Relaxed structures from a DFT study of C substituting for Si at the (112)[1-10] symmetric tilt grain boundary in C11b WSi2

They can include metastable forms and reference structures, such as a clean host or a free molecule. Learned potentials proposed many of the starting structures, and made any amorphous part.

A periodic cell (1 C, 53 Si and 27 W atoms), relaxed in r2SCAN:
81
Lattice="9.6348 0 0 0 9.6348 0 4.8174 4.8174 11.7056" pbc="T T T"
Si 3.477 3.255 1.274
Si 6.711 3.255 1.274
Si 9.911 3.259 1.265
Si 3.477 6.489 1.274
Si 6.71 6.489 1.274
Si 9.911 6.485 1.265
Si 3.481 9.69 1.265
Si 6.707 9.689 1.265
C 9.912 9.689 1.836
W 1.842 1.621 2.552
W 8.344 1.622 2.552
W 5.093 1.66 2.564
W 1.881 4.872 2.564
W 5.093 4.872 2.559
W 8.306 4.873 2.564
W 1.843 8.123 2.552
W 5.094 8.085 2.564
W 8.345 8.124 2.552
Si 3.483 3.263 3.851
Si 6.703 3.263 3.851
Si 9.91 3.268 3.851
Si 3.483 6.483 3.851
Si 6.703 6.483 3.851
Si 9.91 6.477 3.851
Si 3.488 9.69 3.851
Si 6.698 9.69 3.851
Si 9.91 9.69 3.922
Si 5.094 4.872 5.172
Si 8.304 4.872 5.175
Si 11.518 4.872 5.175
Si 5.094 8.083 5.175
Si 8.303 8.081 5.175
Si 11.519 8.081 5.175
Si 5.094 11.296 5.175
Si 8.303 11.298 5.176
Si 11.52 11.298 5.175
W 3.486 3.265 6.458
W 6.701 3.265 6.458
W 9.911 3.263 6.462
W 3.486 6.48 6.458
W 6.701 6.48 6.458
W 9.911 6.482 6.462
W 3.484 9.69 6.462
W 6.703 9.69 6.462
W 9.911 9.69 6.486
Si 5.093 4.873 7.758
Si 8.303 4.873 7.752
Si 11.518 4.873 7.752
Si 5.093 8.083 7.752
Si 8.304 8.084 7.759
Si 11.516 8.084 7.759
Si 5.093 11.298 7.752
Si 8.304 11.296 7.759
Si 11.516 11.296 7.759
Si 6.699 6.477 9.074
Si 9.911 6.478 9.079
Si 13.123 6.477 9.074
Si 6.7 9.69 9.079
Si 9.911 9.69 9.096
Si 13.122 9.69 9.079
Si 6.699 12.902 9.075
Si 9.911 12.901 9.079
Si 13.124 12.902 9.074
W 5.093 4.872 10.303
W 8.306 4.872 10.362
W 11.516 4.872 10.362
W 5.093 8.084 10.362
W 8.298 8.077 10.375
W 11.523 8.077 10.375
W 5.093 11.295 10.362
W 8.298 11.303 10.375
W 11.523 11.302 10.375
Si 6.657 6.436 11.661
Si 13.164 6.437 11.661
Si 9.911 6.474 11.657
Si 6.694 9.69 11.657
Si 9.91 9.69 11.661
Si 13.127 9.69 11.657
Si 6.656 12.945 11.661
Si 9.91 12.907 11.657
Si 13.164 12.944 11.661

A periodic cell (1 C, 111 Si and 56 W atoms), relaxed in r2SCAN with the first 20 atoms held:
168
Lattice="9.0838 0 0 4.5419 9.0292 0 0 0 28.2656" pbc="T T T"
W 1.135 0.499 0
W 5.677 0.499 0
W 5.677 5.014 0
W 10.219 5.014 0
Si 3.406 3.992 1.119
Si 7.948 3.992 1.119
Si 7.948 8.506 1.119
Si 12.49 8.506 1.119
Si 5.677 2.716 1.341
Si 10.219 2.716 1.341
Si 5.677 7.231 1.341
Si 10.219 7.231 1.341
Si 5.677 2.716 26.925
Si 10.219 2.716 26.925
Si 5.677 7.231 26.925
Si 10.219 7.231 26.925
Si 3.406 3.992 27.147
Si 7.948 3.992 27.147
Si 7.948 8.506 27.147
Si 12.49 8.506 27.147
W 3.406 1.677 2.223
W 7.949 1.677 2.223
W 3.406 6.192 2.223
W 7.949 6.192 2.223
Si 1.135 0.543 2.781
Si 5.677 0.543 2.777
Si 5.677 5.058 2.778
Si 10.219 5.057 2.778
Si 3.406 3.943 3.57
Si 7.948 3.943 3.57
Si 7.947 8.458 3.571
Si 12.491 8.458 3.571
W 5.677 2.809 4.114
W 10.219 2.807 4.12
W 5.677 7.323 4.119
W 10.219 7.323 4.117
Si 3.406 1.688 4.779
Si 7.948 1.687 4.779
Si 3.406 6.202 4.778
Si 7.948 6.202 4.778
Si 5.677 0.548 5.444
Si 5.677 5.064 5.449
Si 10.219 5.061 5.447
Si 1.135 0.548 5.46
W 3.404 3.948 6.129
W 7.95 3.948 6.129
W 7.947 8.464 6.131
W 12.491 8.464 6.131
Si 5.677 2.83 6.742
Si 10.219 7.343 6.744
Si 10.219 2.827 6.753
Si 5.677 7.346 6.751
Si 3.404 1.688 7.443
Si 7.95 1.687 7.443
Si 3.407 6.206 7.441
Si 7.946 6.206 7.441
W 1.135 0.568 8.092
W 5.677 0.569 8.051
W 5.677 5.085 8.057
W 10.219 5.083 8.062
Si 3.406 3.968 8.74
Si 7.949 3.968 8.74
Si 7.944 8.487 8.752
Si 12.494 8.487 8.752
Si 5.677 2.834 9.403
Si 10.219 2.807 9.427
Si 10.219 7.345 9.402
Si 5.677 7.361 9.417
W 3.406 1.708 10.072
W 7.948 1.708 10.072
W 3.412 6.228 10.067
W 7.941 6.228 10.067
Si 5.677 0.567 10.598
Si 5.677 5.115 10.621
Si 10.219 5.078 10.601
Si 1.135 0.58 10.761
Si 3.41 3.967 11.396
Si 7.944 3.967 11.396
Si 7.92 8.505 11.431
Si 12.517 8.504 11.431
W 5.677 2.828 11.937
W 10.218 7.352 11.94
W 10.219 2.842 12.011
W 5.677 7.34 12.047
Si 3.388 1.758 12.782
Si 7.966 1.758 12.782
Si 3.384 6.274 12.789
Si 7.969 6.274 12.789
Si 5.676 0.537 13.032
Si 5.676 5.021 13.023
Si 10.218 5.052 13.023
Si 1.135 1.266 14.134
W 3.393 4.002 14.133
W 7.96 4.001 14.133
C 5.677 8.303 14.133
W 7.793 8.466 14.133
W 12.644 8.466 14.133
Si 5.678 0.537 15.234
Si 5.676 5.022 15.243
Si 10.219 5.052 15.243
Si 3.388 1.758 15.484
Si 7.966 1.758 15.484
Si 3.385 6.274 15.477
Si 7.969 6.274 15.477
W 5.677 7.34 16.218
W 5.677 2.828 16.329
W 10.219 2.842 16.255
W 10.219 7.352 16.326
Si 7.92 8.505 16.835
Si 12.517 8.504 16.835
Si 3.41 3.967 16.87
Si 7.944 3.967 16.87
Si 1.135 0.58 17.504
Si 5.677 5.115 17.645
Si 5.677 0.567 17.668
Si 10.219 5.078 17.665
W 3.406 1.708 18.193
W 7.948 1.708 18.193
W 3.413 6.228 18.199
W 7.941 6.228 18.199
Si 10.219 2.807 18.839
Si 5.677 7.361 18.849
Si 5.677 2.834 18.863
Si 10.219 7.345 18.864
Si 3.405 3.968 19.525
Si 7.949 3.968 19.525
Si 7.944 8.487 19.514
Si 12.494 8.487 19.514
W 1.135 0.568 20.174
W 5.677 0.569 20.215
W 5.677 5.085 20.209
W 10.219 5.083 20.204
Si 3.404 1.688 20.823
Si 7.95 1.688 20.823
Si 3.407 6.206 20.824
Si 7.947 6.206 20.825
Si 5.677 2.83 21.523
Si 10.219 2.827 21.513
Si 5.677 7.346 21.514
Si 10.219 7.343 21.521
W 3.404 3.948 22.137
W 7.95 3.948 22.137
W 7.947 8.464 22.135
W 12.491 8.464 22.135
Si 1.135 0.548 22.806
Si 5.677 0.548 22.821
Si 5.677 5.064 22.817
Si 10.219 5.061 22.819
Si 3.406 1.688 23.487
Si 7.948 1.688 23.487
Si 3.406 6.202 23.487
Si 7.948 6.202 23.488
W 10.219 2.807 24.146
W 5.677 7.324 24.146
W 10.219 7.323 24.148
W 5.677 2.809 24.151
Si 3.406 3.943 24.696
Si 7.948 3.943 24.696
Si 7.947 8.458 24.695
Si 12.491 8.458 24.695
Si 1.135 0.543 25.484
Si 5.677 0.543 25.488
Si 5.677 5.058 25.487
Si 10.219 5.057 25.487
W 3.406 1.677 26.043
W 7.949 1.677 26.043
W 3.406 6.193 26.043
W 7.949 6.193 26.043

A periodic cell (1 C, 111 Si and 56 W atoms), relaxed in r2SCAN with the first 20 atoms held:
168
Lattice="9.0838 0 0 4.5419 9.0292 0 0 0 28.2656" pbc="T T T"
W 1.135 0.499 0
W 5.677 0.499 0
W 5.677 5.014 0
W 10.219 5.014 0
Si 3.406 3.992 1.119
Si 7.948 3.992 1.119
Si 7.948 8.506 1.119
Si 12.49 8.506 1.119
Si 5.677 2.716 1.341
Si 10.219 2.716 1.341
Si 5.677 7.231 1.341
Si 10.219 7.231 1.341
Si 5.677 2.716 26.925
Si 10.219 2.716 26.925
Si 5.677 7.231 26.925
Si 10.219 7.231 26.925
Si 3.406 3.992 27.147
Si 7.948 3.992 27.147
Si 7.948 8.506 27.147
Si 12.49 8.506 27.147
W 3.406 1.68 2.217
W 7.948 1.68 2.217
W 3.406 6.196 2.216
W 7.948 6.196 2.216
Si 1.135 0.545 2.77
Si 5.677 0.546 2.768
Si 5.677 5.063 2.769
Si 10.219 5.061 2.765
Si 3.406 3.95 3.56
Si 7.947 3.95 3.56
Si 7.946 8.464 3.563
Si 12.491 8.464 3.563
W 5.677 2.816 4.106
W 10.219 2.815 4.105
W 5.677 7.331 4.111
W 10.219 7.332 4.107
Si 3.406 1.695 4.765
Si 7.948 1.695 4.765
Si 3.408 6.211 4.766
Si 7.947 6.211 4.766
Si 1.135 0.56 5.442
Si 5.677 0.559 5.432
Si 5.677 5.077 5.434
Si 10.219 5.074 5.422
W 3.407 3.958 6.113
W 7.947 3.958 6.113
W 7.939 8.48 6.122
W 12.498 8.479 6.122
Si 5.677 2.842 6.726
Si 10.219 2.835 6.709
Si 5.677 7.362 6.748
Si 10.219 7.359 6.721
Si 3.408 1.699 7.421
Si 7.945 1.699 7.421
Si 3.412 6.221 7.425
Si 7.942 6.221 7.425
W 5.677 0.585 8.044
W 5.677 5.102 8.041
W 10.219 5.115 8.011
W 1.135 0.607 8.106
Si 3.421 3.979 8.717
Si 7.933 3.979 8.717
Si 7.941 8.483 8.733
Si 12.497 8.483 8.733
Si 10.218 2.965 9.289
Si 5.677 2.834 9.373
Si 10.218 7.356 9.383
Si 5.677 7.4 9.469
W 3.354 1.7 10.044
W 7.999 1.7 10.044
W 3.394 6.212 10.033
W 7.959 6.212 10.033
C 1.136 1.27 10.246
Si 5.676 0.566 10.582
Si 5.676 5.085 10.58
Si 10.219 5.109 10.58
Si 3.407 3.971 11.379
Si 7.945 3.971 11.379
Si 7.877 8.478 11.383
Si 12.559 8.478 11.383
W 5.676 2.807 11.903
W 10.218 2.808 11.864
W 10.218 7.351 11.926
W 5.676 7.241 11.971
Si 1.135 0.475 12.797
Si 3.398 1.764 12.791
Si 7.955 1.764 12.792
Si 3.402 6.291 12.803
Si 7.95 6.291 12.803
Si 5.676 0.51 13.011
Si 5.676 4.994 13.019
Si 10.217 5.023 13.001
W 3.396 3.981 14.125
W 7.954 3.981 14.125
W 7.961 8.498 14.159
W 12.473 8.498 14.159
Si 1.134 0.476 15.122
Si 5.676 0.493 15.248
Si 10.218 5.011 15.241
Si 5.676 5.011 15.252
Si 3.394 1.762 15.463
Si 7.958 1.762 15.463
Si 3.403 6.282 15.472
Si 7.949 6.282 15.472
W 5.676 2.811 16.338
W 10.218 2.806 16.32
W 5.676 7.33 16.332
W 10.218 7.323 16.341
Si 3.405 3.945 16.886
Si 7.947 3.945 16.886
Si 7.944 8.467 16.885
Si 12.491 8.467 16.885
Si 1.134 0.552 17.635
Si 5.676 0.549 17.681
Si 5.676 5.066 17.682
Si 10.218 5.058 17.678
W 3.404 1.687 18.224
W 7.948 1.687 18.224
W 3.405 6.199 18.224
W 7.947 6.199 18.224
Si 5.676 2.808 18.884
Si 10.218 2.803 18.876
Si 5.676 7.329 18.876
Si 10.218 7.322 18.884
Si 3.405 3.949 19.547
Si 7.948 3.949 19.547
Si 7.945 8.465 19.544
Si 12.491 8.465 19.544
W 1.135 0.551 20.223
W 5.676 0.551 20.232
W 5.676 5.066 20.232
W 10.218 5.065 20.23
Si 3.405 1.673 20.841
Si 7.948 1.673 20.841
Si 3.406 6.188 20.843
Si 7.947 6.188 20.843
Si 5.677 2.813 21.54
Si 10.218 2.812 21.537
Si 5.677 7.329 21.537
Si 10.218 7.327 21.539
W 3.405 3.935 22.155
W 7.948 3.935 22.155
W 7.948 8.45 22.154
W 12.489 8.45 22.154
Si 1.135 0.536 22.831
Si 5.677 0.536 22.836
Si 10.219 5.05 22.835
Si 5.677 5.051 22.835
Si 3.406 1.677 23.5
Si 7.948 1.677 23.5
Si 3.406 6.192 23.5
Si 7.948 6.192 23.5
W 5.677 2.8 24.163
W 10.219 2.799 24.162
W 5.677 7.315 24.163
W 10.219 7.314 24.163
Si 3.406 3.937 24.705
Si 7.948 3.937 24.705
Si 7.948 8.451 24.705
Si 12.49 8.451 24.705
Si 1.135 0.537 25.496
Si 5.677 0.537 25.498
Si 5.677 5.051 25.497
Si 10.219 5.051 25.497
W 3.406 1.675 26.051
W 7.948 1.675 26.051
W 3.406 6.189 26.051
W 7.948 6.189 26.051

A periodic cell (1 C, 111 Si and 56 W atoms), relaxed in r2SCAN with the first 20 atoms held:
168
Lattice="9.0838 0 0 4.5419 9.0292 0 0 0 28.2656" pbc="T T T"
W 1.135 0.499 0
W 5.677 0.499 0
W 5.677 5.014 0
W 10.219 5.014 0
Si 3.406 3.992 1.119
Si 7.948 3.992 1.119
Si 7.948 8.506 1.119
Si 12.49 8.506 1.119
Si 5.677 2.716 1.341
Si 10.219 2.716 1.341
Si 5.677 7.231 1.341
Si 10.219 7.231 1.341
Si 5.677 2.716 26.925
Si 10.219 2.716 26.925
Si 5.677 7.231 26.925
Si 10.219 7.231 26.925
Si 3.406 3.992 27.147
Si 7.948 3.992 27.147
Si 7.948 8.506 27.147
Si 12.49 8.506 27.147
W 3.407 1.679 2.221
W 7.947 1.679 2.221
W 3.407 6.194 2.22
W 7.948 6.194 2.22
Si 1.135 0.544 2.775
Si 5.677 0.544 2.78
Si 5.677 5.059 2.776
Si 10.219 5.061 2.778
Si 3.406 3.947 3.568
Si 7.948 3.947 3.567
Si 7.949 8.461 3.569
Si 12.489 8.461 3.569
W 5.677 2.812 4.118
W 10.219 2.812 4.112
W 5.677 7.327 4.111
W 10.219 7.328 4.114
Si 3.407 1.69 4.775
Si 7.947 1.69 4.775
Si 3.406 6.208 4.776
Si 7.949 6.208 4.776
Si 1.135 0.552 5.442
Si 5.677 5.067 5.44
Si 10.219 5.07 5.444
Si 5.677 0.554 5.459
W 3.405 3.955 6.125
W 7.949 3.955 6.125
W 7.952 8.47 6.127
W 12.486 8.47 6.127
Si 5.677 2.832 6.745
Si 10.219 2.834 6.731
Si 5.677 7.348 6.737
Si 10.219 7.353 6.748
Si 3.409 1.696 7.442
Si 7.944 1.696 7.442
Si 3.405 6.214 7.436
Si 7.95 6.215 7.436
W 1.135 0.574 8.044
W 5.677 5.092 8.041
W 5.677 0.58 8.089
W 10.219 5.093 8.066
Si 3.413 3.98 8.74
Si 7.941 3.98 8.74
Si 7.953 8.497 8.753
Si 12.485 8.497 8.753
Si 10.219 2.818 9.339
Si 5.677 2.827 9.41
Si 5.677 7.351 9.395
Si 10.219 7.378 9.416
W 3.376 1.727 10.068
W 7.978 1.727 10.068
W 3.408 6.228 10.056
W 7.946 6.228 10.056
Si 1.135 0.586 10.603
Si 5.677 5.086 10.595
Si 10.219 5.143 10.614
Si 5.677 0.617 10.787
Si 3.392 3.967 11.396
Si 7.962 3.967 11.396
Si 7.982 8.51 11.45
Si 12.455 8.51 11.45
W 5.677 2.909 11.941
W 5.677 7.346 11.928
W 10.219 7.346 11.936
W 10.219 2.839 12.094
Si 3.626 1.682 12.81
Si 7.728 1.682 12.809
Si 3.413 6.311 12.787
Si 7.941 6.311 12.787
Si 1.135 0.49 13.012
Si 5.677 5.092 13.029
Si 10.218 5.15 13.017
C 10.219 3.036 14.129
W 3.284 3.936 14.144
W 8.068 3.936 14.143
W 7.848 8.493 14.157
W 12.588 8.493 14.156
Si 5.676 0.413 14.571
Si 1.134 0.46 15.246
Si 5.676 5.048 15.225
Si 10.218 5.142 15.244
Si 3.525 1.699 15.468
Si 7.828 1.699 15.468
Si 3.427 6.29 15.468
Si 7.926 6.29 15.469
W 10.218 2.829 16.176
W 5.676 2.832 16.28
W 5.676 7.319 16.347
W 10.218 7.369 16.302
Si 7.96 8.484 16.849
Si 12.476 8.484 16.849
Si 3.401 3.952 16.87
Si 7.951 3.952 16.87
Si 5.677 0.579 17.522
Si 1.135 0.569 17.664
Si 5.677 5.065 17.661
Si 10.218 5.111 17.657
W 3.382 1.709 18.196
W 7.971 1.709 18.196
W 3.402 6.205 18.206
W 7.95 6.205 18.206
Si 5.676 2.806 18.841
Si 10.218 7.358 18.844
Si 10.218 2.801 18.925
Si 5.677 7.331 18.876
Si 3.413 3.961 19.528
Si 7.94 3.961 19.528
Si 7.951 8.478 19.523
Si 12.486 8.478 19.523
W 1.135 0.559 20.217
W 5.677 0.564 20.179
W 5.676 5.075 20.215
W 10.218 5.077 20.199
Si 3.41 1.682 20.826
Si 7.943 1.682 20.826
Si 3.404 6.197 20.83
Si 7.949 6.197 20.83
Si 5.677 2.819 21.52
Si 10.218 2.822 21.535
Si 5.677 7.333 21.53
Si 10.219 7.34 21.518
W 3.405 3.942 22.139
W 7.948 3.942 22.139
W 7.95 8.457 22.137
W 12.487 8.457 22.137
Si 1.135 0.541 22.825
Si 5.677 0.542 22.811
Si 5.677 5.055 22.824
Si 10.219 5.057 22.823
Si 3.407 1.682 23.491
Si 7.947 1.682 23.491
Si 3.405 6.198 23.49
Si 7.949 6.198 23.49
W 5.677 2.804 24.146
W 10.219 7.32 24.149
W 10.219 2.804 24.151
W 5.677 7.319 24.152
Si 3.407 3.94 24.698
Si 7.947 3.94 24.698
Si 7.949 8.454 24.697
Si 12.489 8.454 24.697
Si 1.135 0.539 25.492
Si 5.677 0.539 25.488
Si 5.677 5.054 25.491
Si 10.219 5.055 25.491
W 3.407 1.676 26.043
W 7.947 1.676 26.043
W 3.407 6.19 26.043
W 7.948 6.19 26.043

A periodic cell (112 Si and 56 W atoms), relaxed in r2SCAN with the first 20 atoms held:
168
Lattice="9.0838 0 0 4.5419 9.0292 0 0 0 28.2656" pbc="T T T"
W 1.135 0.499 0
W 5.677 0.499 0
W 5.677 5.014 0
W 10.219 5.014 0
Si 3.406 3.992 1.119
Si 7.948 3.992 1.119
Si 7.948 8.506 1.119
Si 12.49 8.506 1.119
Si 5.677 2.716 1.341
Si 10.219 2.716 1.341
Si 5.677 7.231 1.341
Si 10.219 7.231 1.341
Si 5.677 2.716 26.925
Si 10.219 2.716 26.925
Si 5.677 7.231 26.925
Si 10.219 7.231 26.925
Si 3.406 3.992 27.147
Si 7.948 3.992 27.147
Si 7.948 8.506 27.147
Si 12.49 8.506 27.147
W 3.407 1.68 2.213
W 7.947 1.68 2.213
W 3.407 6.194 2.213
W 7.948 6.194 2.213
Si 1.135 0.543 2.765
Si 5.677 0.544 2.771
Si 5.678 5.058 2.766
Si 10.219 5.06 2.767
Si 3.407 3.948 3.558
Si 7.948 3.948 3.558
Si 7.949 8.462 3.56
Si 12.489 8.462 3.56
W 5.678 2.812 4.104
W 10.219 2.812 4.096
W 5.678 7.327 4.099
W 10.219 7.328 4.101
Si 3.408 1.691 4.762
Si 7.947 1.691 4.762
Si 3.406 6.209 4.763
Si 7.949 6.209 4.763
Si 1.136 0.552 5.425
Si 5.677 0.555 5.444
Si 5.678 5.069 5.424
Si 10.219 5.073 5.425
W 3.407 3.956 6.107
W 7.948 3.956 6.107
W 7.95 8.472 6.11
W 12.488 8.472 6.11
Si 5.678 2.833 6.727
Si 10.219 2.833 6.702
Si 5.678 7.349 6.719
Si 10.219 7.356 6.731
Si 3.41 1.695 7.42
Si 7.944 1.695 7.42
Si 3.406 6.218 7.418
Si 7.949 6.218 7.418
W 1.136 0.575 8.02
W 5.678 5.094 8.022
W 10.219 5.098 8.028
W 5.678 0.579 8.065
Si 3.413 3.984 8.714
Si 7.942 3.984 8.714
Si 7.955 8.498 8.733
Si 12.484 8.498 8.733
Si 10.219 2.825 9.285
Si 5.677 2.829 9.38
Si 5.677 7.352 9.375
Si 10.219 7.378 9.401
W 3.394 1.722 10.041
W 7.961 1.722 10.042
W 3.414 6.236 10.036
W 7.941 6.236 10.036
Si 1.135 0.575 10.575
Si 5.677 5.093 10.572
Si 10.219 5.148 10.579
Si 5.678 0.611 10.763
Si 3.401 3.976 11.351
Si 7.953 3.976 11.351
Si 7.985 8.503 11.428
Si 12.453 8.503 11.428
W 10.22 2.859 11.848
W 5.677 2.921 11.913
W 10.219 7.324 11.936
W 5.677 7.353 11.918
Si 3.693 1.662 12.793
Si 7.66 1.662 12.794
Si 3.408 6.31 12.786
Si 7.946 6.311 12.786
Si 1.135 0.501 12.993
Si 5.677 5.088 13.006
Si 10.219 5.08 12.999
Si 10.219 2.698 14.123
W 7.931 3.959 14.149
W 3.423 3.96 14.15
W 7.864 8.497 14.162
W 12.574 8.496 14.162
Si 5.677 0.354 14.632
Si 5.677 5.038 15.25
Si 1.135 0.464 15.251
Si 10.218 5.07 15.255
Si 3.557 1.696 15.498
Si 7.797 1.696 15.498
Si 3.423 6.287 15.473
Si 7.931 6.287 15.473
W 5.677 2.832 16.307
W 10.219 7.34 16.309
W 10.218 2.836 16.407
W 5.677 7.32 16.361
Si 3.411 3.958 16.913
Si 7.942 3.958 16.913
Si 7.96 8.471 16.875
Si 12.477 8.471 16.875
Si 5.677 0.565 17.548
Si 1.135 0.55 17.689
Si 5.677 5.065 17.683
Si 10.219 5.107 17.694
W 3.399 1.699 18.221
W 7.955 1.699 18.221
W 3.407 6.208 18.229
W 7.947 6.208 18.229
Si 5.677 2.802 18.87
Si 5.677 7.327 18.897
Si 10.219 7.352 18.864
Si 10.219 2.804 18.976
Si 7.953 8.474 19.544
Si 12.485 8.474 19.544
Si 3.412 3.959 19.555
Si 7.942 3.959 19.555
W 1.135 0.556 20.24
W 5.677 0.559 20.204
W 5.677 5.072 20.233
W 10.219 5.078 20.237
Si 3.411 1.677 20.848
Si 7.943 1.677 20.848
Si 3.405 6.196 20.849
Si 7.949 6.196 20.849
Si 5.677 2.816 21.538
Si 5.677 7.33 21.548
Si 10.219 7.339 21.537
Si 10.219 2.818 21.563
W 3.407 3.94 22.157
W 7.947 3.94 22.157
W 7.949 8.456 22.154
W 12.489 8.456 22.154
Si 1.135 0.538 22.842
Si 5.677 0.54 22.827
Si 5.677 5.054 22.84
Si 10.219 5.057 22.843
Si 3.408 1.68 23.504
Si 7.947 1.68 23.504
Si 3.406 6.197 23.503
Si 7.948 6.197 23.504
W 5.677 2.802 24.16
W 10.219 2.803 24.167
W 5.677 7.317 24.165
W 10.219 7.318 24.163
Si 3.407 3.939 24.708
Si 7.947 3.939 24.708
Si 7.949 8.453 24.706
Si 12.489 8.453 24.706
Si 1.135 0.537 25.503
Si 5.677 0.538 25.498
Si 5.677 5.052 25.501
Si 10.219 5.054 25.502
W 3.407 1.676 26.051
W 7.947 1.676 26.051
W 3.407 6.19 26.051
W 7.948 6.19 26.051

A slab (1 C, 111 Si and 56 W atoms), relaxed in r2SCAN with the first 20 atoms held:
168
Lattice="9.0838 0 0 4.5419 9.0292 0 0 0 40.47" pbc="T T F"
Si 5.676 2.762 17.906
Si 10.218 2.762 17.906
Si 5.676 7.276 17.906
Si 10.218 7.276 17.906
Si 3.405 4.038 18.129
Si 7.947 4.038 18.129
Si 7.947 8.552 18.129
Si 12.489 8.552 18.129
W 1.134 0.542 19.252
W 5.676 0.542 19.252
W 5.676 5.057 19.252
W 10.218 5.057 19.252
Si 3.405 4.036 20.371
Si 7.947 4.036 20.371
Si 7.947 8.551 20.371
Si 12.489 8.551 20.371
Si 5.676 2.761 20.596
Si 10.218 2.761 20.596
Si 5.676 7.275 20.596
Si 10.218 7.275 20.596
Si 3.407 2.215 6.501
Si 7.949 2.215 6.501
Si 3.407 6.729 6.501
Si 7.949 6.729 6.501
W 5.678 2.815 7.374
W 10.22 2.815 7.374
W 5.678 7.329 7.374
W 10.22 7.329 7.374
Si 3.407 4.012 7.985
Si 7.949 4.012 7.985
Si 7.949 8.527 7.985
Si 12.491 8.527 7.985
Si 1.136 0.602 8.485
Si 5.678 0.602 8.485
Si 5.678 5.117 8.485
Si 10.22 5.117 8.485
W 3.407 1.741 9.262
W 7.949 1.741 9.262
W 3.407 6.256 9.262
W 7.949 6.256 9.262
Si 5.678 2.854 9.885
Si 10.22 2.854 9.885
Si 5.678 7.369 9.885
Si 10.22 7.369 9.885
Si 3.407 3.997 10.536
Si 7.949 3.997 10.536
Si 7.949 8.512 10.536
Si 12.491 8.512 10.536
W 1.136 0.606 11.209
W 5.678 0.606 11.209
W 5.678 5.12 11.209
W 10.22 5.12 11.209
Si 3.407 1.73 11.841
Si 7.949 1.73 11.841
Si 3.407 6.244 11.841
Si 7.948 6.244 11.841
Si 5.678 2.863 12.528
Si 10.219 2.863 12.528
Si 5.678 7.377 12.528
Si 10.219 7.377 12.528
W 3.406 3.993 13.15
W 7.948 3.993 13.15
W 7.948 8.508 13.15
W 12.49 8.508 13.15
Si 1.135 0.594 13.814
Si 5.677 0.594 13.814
Si 5.677 5.109 13.814
Si 10.219 5.109 13.814
Si 3.406 1.729 14.492
Si 7.948 1.729 14.492
Si 3.406 6.243 14.491
Si 7.948 6.243 14.492
W 5.677 2.854 15.151
W 10.219 2.854 15.15
W 5.677 7.368 15.15
W 10.219 7.368 15.15
Si 3.406 3.989 15.692
Si 7.947 3.989 15.692
Si 7.947 8.504 15.692
Si 12.489 8.504 15.692
Si 1.135 0.587 16.48
Si 5.676 0.587 16.48
Si 5.676 5.101 16.48
Si 10.218 5.101 16.48
W 3.405 1.722 17.04
W 7.947 1.722 17.04
W 3.405 6.237 17.039
W 7.947 6.237 17.039
W 3.405 1.722 21.465
W 7.947 1.722 21.465
W 3.405 6.236 21.465
W 7.947 6.236 21.465
Si 1.134 0.586 22.016
Si 5.676 0.586 22.018
Si 5.676 5.1 22.017
Si 10.218 5.101 22.017
Si 3.405 3.989 22.809
Si 7.947 3.989 22.809
Si 7.947 8.504 22.809
Si 12.488 8.504 22.809
W 5.676 2.854 23.354
W 10.217 2.854 23.353
W 5.676 7.369 23.353
W 10.217 7.368 23.354
Si 3.405 1.733 24.01
Si 7.946 1.733 24.01
Si 3.405 6.247 24.01
Si 7.946 6.247 24.01
Si 1.133 0.595 24.679
Si 5.675 0.595 24.684
Si 5.675 5.109 24.682
Si 10.217 5.11 24.683
W 3.404 3.997 25.357
W 7.946 3.997 25.357
W 7.946 8.511 25.356
W 12.488 8.511 25.356
Si 5.675 2.873 25.976
Si 10.217 2.874 25.973
Si 5.675 7.387 25.97
Si 10.217 7.388 25.975
Si 3.404 1.736 26.661
Si 7.946 1.736 26.661
Si 3.404 6.25 26.657
Si 7.946 6.25 26.657
W 1.133 0.618 27.288
W 5.675 0.618 27.298
W 5.675 5.132 27.296
W 10.217 5.134 27.297
Si 3.406 4.007 27.959
Si 7.944 4.007 27.959
Si 7.948 8.522 27.954
Si 12.485 8.522 27.954
Si 5.675 2.867 28.627
Si 10.217 2.873 28.617
Si 5.675 7.385 28.606
Si 10.217 7.385 28.624
W 3.407 1.747 29.265
W 7.943 1.747 29.265
W 3.407 6.265 29.266
W 7.944 6.265 29.266
Si 1.133 0.622 29.88
Si 5.675 0.623 29.933
Si 5.675 5.135 29.917
Si 10.217 5.146 29.926
Si 3.405 3.993 30.591
Si 7.945 3.993 30.591
Si 7.951 8.518 30.585
Si 12.482 8.518 30.585
W 5.675 2.873 31.216
W 10.217 2.899 31.189
W 5.675 7.401 31.178
W 10.217 7.405 31.219
Si 3.425 1.748 32
Si 7.925 1.748 32
Si 3.409 6.245 31.96
Si 7.941 6.245 31.959
Si 1.133 0.711 32.351
Si 5.675 0.629 32.522
Si 5.675 5.143 32.479
Si 10.217 5.173 32.504
W 3.404 3.961 33.1
W 7.946 3.962 33.1
W 7.78 8.448 33.086
W 12.653 8.448 33.086
C 5.675 8.222 33.452
Si 10.215 7.823 33.925
Si 5.675 3.363 33.984
Si 10.217 3.393 33.997
